Relaxed structures from a DFT study of an adlayer of BH on Ir(111)

They can include metastable forms and reference structures, such as a clean host or a free molecule. Learned potentials proposed many of the starting structures, and made any amorphous part.

A slab (B18H18Ir96), relaxed in rev-vdW-DF2 with the first 64 atoms held:
132
Lattice="10.9144 0 0 -5.4572 9.4522 0 0 0 27.5" pbc="T T F"
Ir 1.364 0.788 6
Ir 4.093 0.788 6
Ir 6.822 0.788 6
Ir 9.55 0.788 6
Ir 0 3.151 6
Ir 2.729 3.151 6
Ir 5.457 3.151 6
Ir 8.186 3.151 6
Ir -1.364 5.514 6
Ir 1.364 5.514 6
Ir 4.093 5.514 6
Ir 6.822 5.514 6
Ir -2.729 7.877 6
Ir 0 7.877 6
Ir 2.729 7.877 6
Ir 5.457 7.877 6
Ir 0 0 8.228
Ir 2.729 0 8.228
Ir 5.457 0 8.228
Ir 8.186 0 8.228
Ir -1.364 2.363 8.228
Ir 1.364 2.363 8.228
Ir 4.093 2.363 8.228
Ir 6.822 2.363 8.228
Ir -2.729 4.726 8.228
Ir 0 4.726 8.228
Ir 2.729 4.726 8.228
Ir 5.457 4.726 8.228
Ir -4.093 7.089 8.228
Ir -1.364 7.089 8.228
Ir 1.364 7.089 8.228
Ir 4.093 7.089 8.228
Ir 0 1.575 10.456
Ir 2.729 1.575 10.456
Ir 5.457 1.575 10.456
Ir 8.186 1.575 10.456
Ir -1.364 3.938 10.456
Ir 1.364 3.938 10.456
Ir 4.093 3.938 10.456
Ir 6.822 3.938 10.456
Ir -2.729 6.301 10.456
Ir 0 6.301 10.456
Ir 2.729 6.301 10.456
Ir 5.457 6.301 10.456
Ir -4.093 8.665 10.456
Ir -1.364 8.665 10.456
Ir 1.364 8.665 10.456
Ir 4.093 8.665 10.456
Ir 1.364 0.788 12.684
Ir 4.093 0.788 12.684
Ir 6.822 0.788 12.684
Ir 9.55 0.788 12.684
Ir 0 3.151 12.684
Ir 2.729 3.151 12.684
Ir 5.457 3.151 12.684
Ir 8.186 3.151 12.684
Ir -1.364 5.514 12.684
Ir 1.364 5.514 12.684
Ir 4.093 5.514 12.684
Ir 6.822 5.514 12.684
Ir -2.729 7.877 12.684
Ir 0 7.877 12.684
Ir 2.729 7.877 12.684
Ir 5.457 7.877 12.684
Ir 8.19 0.01 14.92
Ir -1.366 2.365 14.909
Ir 1.366 2.362 14.874
Ir 4.101 2.361 14.874
Ir 6.83 2.366 14.908
Ir -2.725 4.724 14.928
Ir -0.002 4.726 14.909
Ir 2.732 4.727 14.883
Ir 5.467 4.727 14.908
Ir -4.088 7.08 14.908
Ir -1.363 7.08 14.908
Ir 1.358 7.08 14.92
Ir 4.106 7.082 14.919
Ir -5.456 9.449 14.883
Ir -2.723 9.447 14.874
Ir 0.008 9.447 14.882
Ir 0.026 1.556 17.185
Ir 2.742 1.568 17.152
Ir 5.457 1.553 17.187
Ir 1.395 3.926 17.185
Ir 4.09 3.922 17.186
Ir 2.746 6.302 17.238
Ir 4.101 8.649 17.238
Ir -4.08 8.676 17.186
Ir -1.345 8.676 17.187
Ir 1.39 8.65 17.239
Ir -1.324 3.915 17.349
Ir 6.807 3.909 17.345
Ir -2.711 6.329 17.345
Ir 8.198 1.544 17.366
Ir 0.034 6.307 17.366
Ir 5.46 6.3 17.365
B 2.74 0.046 18.613
B 1.416 2.333 18.612
B 4.059 2.331 18.614
B 2.739 4.716 18.641
B -5.444 9.449 18.641
B 0.01 9.446 18.643
B 1.442 7.121 18.724
B 4.044 7.118 18.723
B 2.74 9.37 18.724
B -1.154 2.22 18.755
B 6.631 2.219 18.757
B 8.2 3.243 18.832
B 0.229 4.616 18.755
B 5.251 4.615 18.755
B 6.933 5.45 18.826
B -1.437 5.456 18.832
B -4.1 7.323 18.755
B -1.334 7.327 18.756
H 0.039 0.008 19.833
H 5.448 0.006 19.835
H 2.741 0.073 19.806
H 1.443 2.318 19.804
H 4.036 2.316 19.806
H 2.741 4.688 19.833
H -0.965 2.114 19.928
H 6.445 2.115 19.931
H 0.416 4.505 19.928
H 5.07 4.507 19.929
H 1.443 7.117 19.919
H 4.048 7.116 19.917
H -4.096 7.535 19.929
H -1.338 7.539 19.931
H 2.744 9.37 19.919
H 8.196 3.459 20.003
H 7.114 5.345 19.999
H -1.626 5.351 20.003

A slab (B18H18Ir96), relaxed in rev-vdW-DF2 with the first 64 atoms held:
132
Lattice="10.9144 0 0 -5.4572 9.4522 0 0 0 27.5" pbc="T T F"
Ir 1.364 0.788 6
Ir 4.093 0.788 6
Ir 6.822 0.788 6
Ir 9.55 0.788 6
Ir 0 3.151 6
Ir 2.729 3.151 6
Ir 5.457 3.151 6
Ir 8.186 3.151 6
Ir -1.364 5.514 6
Ir 1.364 5.514 6
Ir 4.093 5.514 6
Ir 6.822 5.514 6
Ir -2.729 7.877 6
Ir 0 7.877 6
Ir 2.729 7.877 6
Ir 5.457 7.877 6
Ir 0 0 8.228
Ir 2.729 0 8.228
Ir 5.457 0 8.228
Ir 8.186 0 8.228
Ir -1.364 2.363 8.228
Ir 1.364 2.363 8.228
Ir 4.093 2.363 8.228
Ir 6.822 2.363 8.228
Ir -2.729 4.726 8.228
Ir 0 4.726 8.228
Ir 2.729 4.726 8.228
Ir 5.457 4.726 8.228
Ir -4.093 7.089 8.228
Ir -1.364 7.089 8.228
Ir 1.364 7.089 8.228
Ir 4.093 7.089 8.228
Ir 0 1.575 10.456
Ir 2.729 1.575 10.456
Ir 5.457 1.575 10.456
Ir 8.186 1.575 10.456
Ir -1.364 3.938 10.456
Ir 1.364 3.938 10.456
Ir 4.093 3.938 10.456
Ir 6.822 3.938 10.456
Ir -2.729 6.301 10.456
Ir 0 6.301 10.456
Ir 2.729 6.301 10.456
Ir 5.457 6.301 10.456
Ir -4.093 8.665 10.456
Ir -1.364 8.665 10.456
Ir 1.364 8.665 10.456
Ir 4.093 8.665 10.456
Ir 1.364 0.788 12.684
Ir 4.093 0.788 12.684
Ir 6.822 0.788 12.684
Ir 9.55 0.788 12.684
Ir 0 3.151 12.684
Ir 2.729 3.151 12.684
Ir 5.457 3.151 12.684
Ir 8.186 3.151 12.684
Ir -1.364 5.514 12.684
Ir 1.364 5.514 12.684
Ir 4.093 5.514 12.684
Ir 6.822 5.514 12.684
Ir -2.729 7.877 12.684
Ir 0 7.877 12.684
Ir 2.729 7.877 12.684
Ir 5.457 7.877 12.684
Ir 5.459 -0.001 14.888
Ir 8.189 0 14.887
Ir -1.356 2.362 14.889
Ir 1.372 2.355 14.899
Ir 4.093 2.362 14.903
Ir 6.824 2.361 14.885
Ir -2.726 4.732 14.901
Ir 0.005 4.72 14.882
Ir 2.736 4.717 14.898
Ir 5.457 4.731 14.895
Ir -1.372 7.088 14.898
Ir 1.368 7.085 14.882
Ir 4.098 7.084 14.901
Ir -5.444 9.448 14.924
Ir -2.734 9.445 14.906
Ir 6.808 7.095 14.973
Ir 0.007 1.579 17.23
Ir 2.748 1.579 17.243
Ir 5.477 1.575 17.217
Ir 8.194 1.586 17.217
Ir -1.343 3.938 17.205
Ir 1.38 3.928 17.236
Ir 6.859 3.937 17.192
Ir 0.025 6.28 17.18
Ir 2.721 6.29 17.209
Ir -1.325 8.649 17.201
Ir 1.37 8.661 17.216
Ir 4.072 8.683 17.198
Ir 4.103 3.926 17.261
Ir -2.714 6.303 17.305
Ir 5.419 6.32 17.315
Ir -4.11 8.644 17.561
B 2.919 0.067 18.624
B 5.521 4.665 18.587
B -1.238 7.069 18.644
B 1.35 7.079 18.644
B 5.486 0.009 18.656
B 8.142 0.03 18.657
B 10.665 0.126 18.724
B 4.137 2.35 18.687
B -1.367 2.389 18.661
B 1.357 2.37 18.675
B 6.833 2.367 18.654
B -2.692 4.68 18.67
B 0.013 4.723 18.654
B 2.724 4.735 18.678
B 3.897 7.192 18.684
B -3.809 6.941 18.996
B 5.773 6.128 19.595
B -3.591 8.618 19.745
H 8.112 0.042 19.849
H 6.825 2.379 19.85
H -0.006 4.744 19.849
H 5.825 4.762 19.829
H -1.133 7.091 19.834
H 1.322 7.069 19.837
H 3.654 7.384 19.828
H 5.486 0.013 19.853
H 10.444 0.212 19.886
H 1.364 2.348 19.871
H 4.151 2.34 19.884
H -1.378 2.419 19.854
H 8.24 4.597 19.863
H 2.731 4.755 19.873
H -2.452 9.384 19.905
H -3.062 7.488 20.045
H 5.181 6.369 20.602
H -4.19 8.99 20.702

A slab (B18H18Ir96), relaxed in rev-vdW-DF2 with the first 64 atoms held:
132
Lattice="10.9144 0 0 -5.4572 9.4522 0 0 0 27.5" pbc="T T F"
Ir 1.364 0.788 6
Ir 4.093 0.788 6
Ir 6.822 0.788 6
Ir 9.55 0.788 6
Ir 0 3.151 6
Ir 2.729 3.151 6
Ir 5.457 3.151 6
Ir 8.186 3.151 6
Ir -1.364 5.514 6
Ir 1.364 5.514 6
Ir 4.093 5.514 6
Ir 6.822 5.514 6
Ir -2.729 7.877 6
Ir 0 7.877 6
Ir 2.729 7.877 6
Ir 5.457 7.877 6
Ir 0 0 8.228
Ir 2.729 0 8.228
Ir 5.457 0 8.228
Ir 8.186 0 8.228
Ir -1.364 2.363 8.228
Ir 1.364 2.363 8.228
Ir 4.093 2.363 8.228
Ir 6.822 2.363 8.228
Ir -2.729 4.726 8.228
Ir 0 4.726 8.228
Ir 2.729 4.726 8.228
Ir 5.457 4.726 8.228
Ir -4.093 7.089 8.228
Ir -1.364 7.089 8.228
Ir 1.364 7.089 8.228
Ir 4.093 7.089 8.228
Ir 0 1.575 10.456
Ir 2.729 1.575 10.456
Ir 5.457 1.575 10.456
Ir 8.186 1.575 10.456
Ir -1.364 3.938 10.456
Ir 1.364 3.938 10.456
Ir 4.093 3.938 10.456
Ir 6.822 3.938 10.456
Ir -2.729 6.301 10.456
Ir 0 6.301 10.456
Ir 2.729 6.301 10.456
Ir 5.457 6.301 10.456
Ir -4.093 8.665 10.456
Ir -1.364 8.665 10.456
Ir 1.364 8.665 10.456
Ir 4.093 8.665 10.456
Ir 1.364 0.788 12.684
Ir 4.093 0.788 12.684
Ir 6.822 0.788 12.684
Ir 9.55 0.788 12.684
Ir 0 3.151 12.684
Ir 2.729 3.151 12.684
Ir 5.457 3.151 12.684
Ir 8.186 3.151 12.684
Ir -1.364 5.514 12.684
Ir 1.364 5.514 12.684
Ir 4.093 5.514 12.684
Ir 6.822 5.514 12.684
Ir -2.729 7.877 12.684
Ir 0 7.877 12.684
Ir 2.729 7.877 12.684
Ir 5.457 7.877 12.684
Ir 8.188 0.007 14.918
Ir -1.366 2.366 14.905
Ir 1.366 2.363 14.874
Ir 4.103 2.362 14.875
Ir 6.826 2.353 14.878
Ir -2.725 4.725 14.918
Ir -0.002 4.729 14.903
Ir 2.732 4.724 14.889
Ir 5.465 4.722 14.916
Ir -1.363 7.082 14.906
Ir 4.095 7.086 14.909
Ir 6.824 7.082 14.906
Ir -2.723 9.449 14.876
Ir 0.009 9.445 14.886
Ir -5.456 9.451 14.882
Ir 1.369 7.071 14.956
Ir 0.022 1.56 17.175
Ir 2.747 1.578 17.163
Ir 5.453 1.581 17.179
Ir 1.377 3.922 17.187
Ir 4.096 3.933 17.214
Ir 6.82 3.93 17.24
Ir -4.073 8.682 17.195
Ir -1.346 8.684 17.19
Ir 4.1 8.676 17.23
Ir 8.184 1.565 17.345
Ir -1.331 3.923 17.328
Ir -2.721 6.329 17.346
Ir 5.484 6.32 17.33
Ir 1.384 8.658 17.252
Ir 0.031 6.315 17.383
Ir 2.749 6.302 17.372
B 0.03 0.013 18.637
B 5.462 0.024 18.64
B 2.742 0.055 18.623
B 1.403 2.315 18.61
B 4.079 2.363 18.625
B -1.181 2.231 18.734
B 6.6 2.316 18.729
B 0.173 4.609 18.749
B 2.632 4.585 18.714
B 6.807 5.357 18.748
B -4.076 7.289 18.749
B 2.722 9.416 18.714
B 8.163 3.28 18.792
B 4.347 5.308 18.81
B -1.482 5.456 18.836
B 1.39 7.16 18.768
B -1.343 7.331 18.757
B 4.108 7.257 18.767
H 0.052 0.034 19.829
H 2.746 0.076 19.815
H 5.436 0.054 19.832
H 1.41 2.298 19.802
H 4.055 2.359 19.819
H -0.997 2.125 19.908
H 6.407 2.219 19.904
H 0.341 4.471 19.922
H 2.494 4.455 19.891
H 6.805 5.198 19.927
H -4.081 7.469 19.929
H -1.348 7.539 19.932
H 2.739 9.425 19.908
H 8.191 3.487 19.964
H 4.586 5.16 19.969
H -1.697 5.347 20.003
H 1.39 7.163 19.963
H 4.133 7.415 19.95

A slab (B18H18Ir96), relaxed in rev-vdW-DF2 with the first 64 atoms held:
132
Lattice="10.9144 0 0 -5.4572 9.4522 0 0 0 27.5" pbc="T T F"
Ir 1.364 0.788 6
Ir 4.093 0.788 6
Ir 6.822 0.788 6
Ir 9.55 0.788 6
Ir 0 3.151 6
Ir 2.729 3.151 6
Ir 5.457 3.151 6
Ir 8.186 3.151 6
Ir -1.364 5.514 6
Ir 1.364 5.514 6
Ir 4.093 5.514 6
Ir 6.822 5.514 6
Ir -2.729 7.877 6
Ir 0 7.877 6
Ir 2.729 7.877 6
Ir 5.457 7.877 6
Ir 0 0 8.228
Ir 2.729 0 8.228
Ir 5.457 0 8.228
Ir 8.186 0 8.228
Ir -1.364 2.363 8.228
Ir 1.364 2.363 8.228
Ir 4.093 2.363 8.228
Ir 6.822 2.363 8.228
Ir -2.729 4.726 8.228
Ir 0 4.726 8.228
Ir 2.729 4.726 8.228
Ir 5.457 4.726 8.228
Ir -4.093 7.089 8.228
Ir -1.364 7.089 8.228
Ir 1.364 7.089 8.228
Ir 4.093 7.089 8.228
Ir 0 1.575 10.456
Ir 2.729 1.575 10.456
Ir 5.457 1.575 10.456
Ir 8.186 1.575 10.456
Ir -1.364 3.938 10.456
Ir 1.364 3.938 10.456
Ir 4.093 3.938 10.456
Ir 6.822 3.938 10.456
Ir -2.729 6.301 10.456
Ir 0 6.301 10.456
Ir 2.729 6.301 10.456
Ir 5.457 6.301 10.456
Ir -4.093 8.665 10.456
Ir -1.364 8.665 10.456
Ir 1.364 8.665 10.456
Ir 4.093 8.665 10.456
Ir 1.364 0.788 12.684
Ir 4.093 0.788 12.684
Ir 6.822 0.788 12.684
Ir 9.55 0.788 12.684
Ir 0 3.151 12.684
Ir 2.729 3.151 12.684
Ir 5.457 3.151 12.684
Ir 8.186 3.151 12.684
Ir -1.364 5.514 12.684
Ir 1.364 5.514 12.684
Ir 4.093 5.514 12.684
Ir 6.822 5.514 12.684
Ir -2.729 7.877 12.684
Ir 0 7.877 12.684
Ir 2.729 7.877 12.684
Ir 5.457 7.877 12.684
Ir 5.466 0.001 14.907
Ir 1.368 2.363 14.878
Ir 4.1 2.363 14.89
Ir 6.825 2.353 14.904
Ir 9.548 2.365 14.909
Ir -2.718 4.728 14.904
Ir 0.003 4.726 14.91
Ir 2.731 4.732 14.891
Ir 5.449 4.731 14.895
Ir -4.089 7.083 14.89
Ir -1.361 7.081 14.907
Ir 4.089 7.084 14.891
Ir -5.455 9.45 14.878
Ir -2.718 9.446 14.874
Ir 2.73 9.45 14.91
Ir 1.354 7.096 14.968
Ir 0.034 1.556 17.18
Ir 2.74 1.562 17.162
Ir 1.418 3.928 17.208
Ir 4.126 3.92 17.23
Ir 6.842 3.927 17.223
Ir 2.768 6.279 17.244
Ir 5.49 6.282 17.23
Ir 4.129 8.624 17.208
Ir -4.075 8.662 17.162
Ir -1.353 8.658 17.194
Ir 8.235 1.548 17.34
Ir 5.463 1.57 17.331
Ir -1.316 3.909 17.34
Ir -2.721 6.299 17.331
Ir 0.035 6.292 17.389
Ir 1.39 8.64 17.389
B 2.701 0.016 18.603
B 1.395 2.334 18.619
B -5.416 9.44 18.619
B -1.167 2.249 18.743
B 3.933 2.307 18.704
B 8.097 3.202 18.735
B 5.523 3.292 18.731
B 2.806 4.713 18.671
B 6.732 5.387 18.731
B 4.144 7.029 18.671
B -4.124 7.256 18.704
B 6.852 0.964 18.849
B 0.223 4.613 18.766
B -1.501 5.4 18.849
B 1.461 7.034 18.767
B -1.383 7.267 18.752
B 2.938 9.316 18.766
B -0.163 9.38 18.752
H 2.679 0.029 19.795
H 1.403 2.3 19.811
H -5.383 9.451 19.811
H -1.004 2.156 19.922
H 3.756 2.198 19.878
H 7.948 3.288 19.912
H 5.65 3.368 19.913
H 0.387 4.501 19.943
H 2.822 4.681 19.865
H 6.729 5.239 19.913
H 4.18 7.031 19.865
H -4.118 7.464 19.878
H -1.427 7.461 19.927
H 3.118 9.23 19.943
H -0.354 9.321 19.927
H 6.851 1.238 20.009
H -1.74 5.263 20.009
H 1.483 7.021 19.962

A slab (B22H22Ir96), relaxed in rev-vdW-DF2 with the first 64 atoms held:
140
Lattice="10.9144 0 0 -5.4572 9.4522 0 0 0 27.5" pbc="T T F"
Ir 1.364 0.788 6
Ir 4.093 0.788 6
Ir 6.822 0.788 6
Ir 9.55 0.788 6
Ir 0 3.151 6
Ir 2.729 3.151 6
Ir 5.457 3.151 6
Ir 8.186 3.151 6
Ir -1.364 5.514 6
Ir 1.364 5.514 6
Ir 4.093 5.514 6
Ir 6.822 5.514 6
Ir -2.729 7.877 6
Ir 0 7.877 6
Ir 2.729 7.877 6
Ir 5.457 7.877 6
Ir 0 0 8.228
Ir 2.729 0 8.228
Ir 5.457 0 8.228
Ir 8.186 0 8.228
Ir -1.364 2.363 8.228
Ir 1.364 2.363 8.228
Ir 4.093 2.363 8.228
Ir 6.822 2.363 8.228
Ir -2.729 4.726 8.228
Ir 0 4.726 8.228
Ir 2.729 4.726 8.228
Ir 5.457 4.726 8.228
Ir -4.093 7.089 8.228
Ir -1.364 7.089 8.228
Ir 1.364 7.089 8.228
Ir 4.093 7.089 8.228
Ir 0 1.575 10.456
Ir 2.729 1.575 10.456
Ir 5.457 1.575 10.456
Ir 8.186 1.575 10.456
Ir -1.364 3.938 10.456
Ir 1.364 3.938 10.456
Ir 4.093 3.938 10.456
Ir 6.822 3.938 10.456
Ir -2.729 6.301 10.456
Ir 0 6.301 10.456
Ir 2.729 6.301 10.456
Ir 5.457 6.301 10.456
Ir -4.093 8.665 10.456
Ir -1.364 8.665 10.456
Ir 1.364 8.665 10.456
Ir 4.093 8.665 10.456
Ir 1.364 0.788 12.684
Ir 4.093 0.788 12.684
Ir 6.822 0.788 12.684
Ir 9.55 0.788 12.684
Ir 0 3.151 12.684
Ir 2.729 3.151 12.684
Ir 5.457 3.151 12.684
Ir 8.186 3.151 12.684
Ir -1.364 5.514 12.684
Ir 1.364 5.514 12.684
Ir 4.093 5.514 12.684
Ir 6.822 5.514 12.684
Ir -2.729 7.877 12.684
Ir 0 7.877 12.684
Ir 2.729 7.877 12.684
Ir 5.457 7.877 12.684
Ir 1.367 2.36 14.862
Ir 4.092 2.375 14.884
Ir 6.838 2.359 14.891
Ir 9.549 2.362 14.874
Ir -2.721 4.718 14.909
Ir -0.013 4.725 14.896
Ir 2.721 4.723 14.923
Ir 5.449 4.724 14.879
Ir -4.082 7.091 14.92
Ir -1.361 7.08 14.88
Ir 1.386 7.08 14.904
Ir 4.101 7.096 14.919
Ir -2.739 9.447 14.892
Ir 0.008 9.445 14.867
Ir 2.755 9.444 14.934
Ir -5.452 9.45 14.909
Ir 5.482 6.291 17.035
Ir 0.069 1.56 17.134
Ir 5.451 1.589 17.133
Ir -1.363 8.665 17.134
Ir 2.769 1.585 17.23
Ir 1.388 3.952 17.165
Ir 6.762 3.974 17.25
Ir 0.01 6.289 17.248
Ir 1.353 8.671 17.16
Ir 8.162 1.615 17.279
Ir -1.4 3.917 17.348
Ir 4.097 3.975 17.376
Ir -2.758 6.32 17.357
Ir -4.106 8.63 17.422
Ir 2.775 6.329 17.454
Ir 4.05 8.711 17.764
B 5.424 0.034 18.564
B 6.704 2.348 18.641
B 1.373 0.948 18.668
B 4.218 2.257 18.692
B 2.551 3.171 18.696
B 1.336 5.333 18.711
B -1.307 7.277 18.676
B 1.254 7.256 18.701
B -2.529 9.405 18.691
B 7.794 0.094 18.752
B 9.819 1.26 18.828
B -0.263 2.877 18.825
B 7.937 4.744 18.771
B -1.169 5.425 18.8
B 5.532 4.6 18.932
B -3.938 7.081 19.013
B 8.916 2.674 19.059
B 3.902 5.341 19.126
B 5.466 7.937 19.098
B 3.788 7.099 19.298
B 5.335 6.301 19.691
H 5.389 0.043 19.752
H 1.303 1.115 19.845
H 6.561 2.223 19.811
H -1.234 7.477 19.847
H 7.571 0.201 19.912
H 4.334 2.111 19.868
H 2.356 3.138 19.866
H 0.264 3.181 19.851
H 5.657 3.967 19.94
H 7.778 4.814 19.947
H 1.237 5.171 19.884
H 1.094 7.443 19.864
B 4.49 9.227 19.945
H -2.326 9.381 19.864
H -0.969 5.284 19.967
H -3.314 7.218 20.028
H 10.285 0.995 20.064
H 8.486 2.928 20.14
H 3.359 4.894 20.095
H 3.105 7.316 20.246
H 5.674 8.739 20.174
H 5.565 6.169 20.864
H 3.869 9.057 20.941

A slab (B22H22Ir96), relaxed in rev-vdW-DF2 with the first 64 atoms held:
140
Lattice="10.9144 0 0 -5.4572 9.4522 0 0 0 27.5" pbc="T T F"
Ir 1.364 0.788 6
Ir 4.093 0.788 6
Ir 6.822 0.788 6
Ir 9.55 0.788 6
Ir 0 3.151 6
Ir 2.729 3.151 6
Ir 5.457 3.151 6
Ir 8.186 3.151 6
Ir -1.364 5.514 6
Ir 1.364 5.514 6
Ir 4.093 5.514 6
Ir 6.822 5.514 6
Ir -2.729 7.877 6
Ir 0 7.877 6
Ir 2.729 7.877 6
Ir 5.457 7.877 6
Ir 0 0 8.228
Ir 2.729 0 8.228
Ir 5.457 0 8.228
Ir 8.186 0 8.228
Ir -1.364 2.363 8.228
Ir 1.364 2.363 8.228
Ir 4.093 2.363 8.228
Ir 6.822 2.363 8.228
Ir -2.729 4.726 8.228
Ir 0 4.726 8.228
Ir 2.729 4.726 8.228
Ir 5.457 4.726 8.228
Ir -4.093 7.089 8.228
Ir -1.364 7.089 8.228
Ir 1.364 7.089 8.228
Ir 4.093 7.089 8.228
Ir 0 1.575 10.456
Ir 2.729 1.575 10.456
Ir 5.457 1.575 10.456
Ir 8.186 1.575 10.456
Ir -1.364 3.938 10.456
Ir 1.364 3.938 10.456
Ir 4.093 3.938 10.456
Ir 6.822 3.938 10.456
Ir -2.729 6.301 10.456
Ir 0 6.301 10.456
Ir 2.729 6.301 10.456
Ir 5.457 6.301 10.456
Ir -4.093 8.665 10.456
Ir -1.364 8.665 10.456
Ir 1.364 8.665 10.456
Ir 4.093 8.665 10.456
Ir 1.364 0.788 12.684
Ir 4.093 0.788 12.684
Ir 6.822 0.788 12.684
Ir 9.55 0.788 12.684
Ir 0 3.151 12.684
Ir 2.729 3.151 12.684
Ir 5.457 3.151 12.684
Ir 8.186 3.151 12.684
Ir -1.364 5.514 12.684
Ir 1.364 5.514 12.684
Ir 4.093 5.514 12.684
Ir 6.822 5.514 12.684
Ir -2.729 7.877 12.684
Ir 0 7.877 12.684
Ir 2.729 7.877 12.684
Ir 5.457 7.877 12.684
Ir 0.002 0 14.915
Ir 1.367 2.359 14.866
Ir 4.094 2.376 14.888
Ir 6.835 2.369 14.907
Ir 9.547 2.354 14.857
Ir -0.009 4.728 14.89
Ir 2.722 4.725 14.926
Ir 5.452 4.72 14.877
Ir 8.187 4.719 14.946
Ir -4.09 7.094 14.884
Ir -1.371 7.078 14.897
Ir 1.382 7.081 14.905
Ir 4.09 7.101 14.876
Ir -2.741 9.442 14.901
Ir 0.005 9.445 14.877
Ir 2.751 9.447 14.931
Ir 5.446 6.333 16.941
Ir 0.076 1.557 17.141
Ir 5.468 1.599 17.143
Ir -1.356 8.65 17.146
Ir 2.775 1.585 17.228
Ir -1.357 3.93 17.236
Ir 1.409 3.952 17.171
Ir 1.368 8.67 17.162
Ir 8.174 1.63 17.268
Ir 6.781 4.019 17.342
Ir 0.019 6.29 17.254
Ir 4.132 3.989 17.423
Ir -2.761 6.288 17.451
Ir 2.789 6.315 17.464
Ir -4.094 8.612 17.454
Ir 4.076 8.703 17.745
B 5.439 0.03 18.565
B 7.824 0.103 18.74
B 1.372 0.947 18.675
B 4.22 2.227 18.699
B 6.732 2.358 18.666
B 2.567 3.173 18.703
B 1.313 5.338 18.718
B -1.272 5.35 18.741
B -1.269 7.25 18.702
B 1.284 7.252 18.708
B -2.507 9.422 18.693
B 9.774 1.337 18.82
B -0.279 2.916 18.802
B 8.892 2.808 18.983
B 5.507 4.48 19.113
B 7.052 5.357 19.127
B 5.502 7.953 19.117
B 3.923 5.32 19.16
B 3.885 7.077 19.236
B -3.865 7.155 19.188
H 5.418 0.032 19.753
H 6.599 2.168 19.828
H 0.256 3.215 19.824
B 5.491 6.249 19.792
H 7.583 0.208 19.896
H 1.282 1.12 19.851
H 4.314 2.048 19.871
H 2.359 3.142 19.872
H -1.156 5.206 19.916
H 1.202 5.168 19.89
H -1.159 7.448 19.869
H 1.178 7.452 19.877
B 4.453 9.244 19.913
H -2.294 9.423 19.864
H 8.439 3.182 20.017
H 10.185 1.041 20.054
H 5.467 3.796 20.095
H 3.333 4.942 20.128
H 7.65 4.955 20.082
H 3.245 7.278 20.221
H -3.262 7.506 20.162
H 5.647 8.787 20.177
H 3.841 9.059 20.914
H 5.505 6.231 20.993
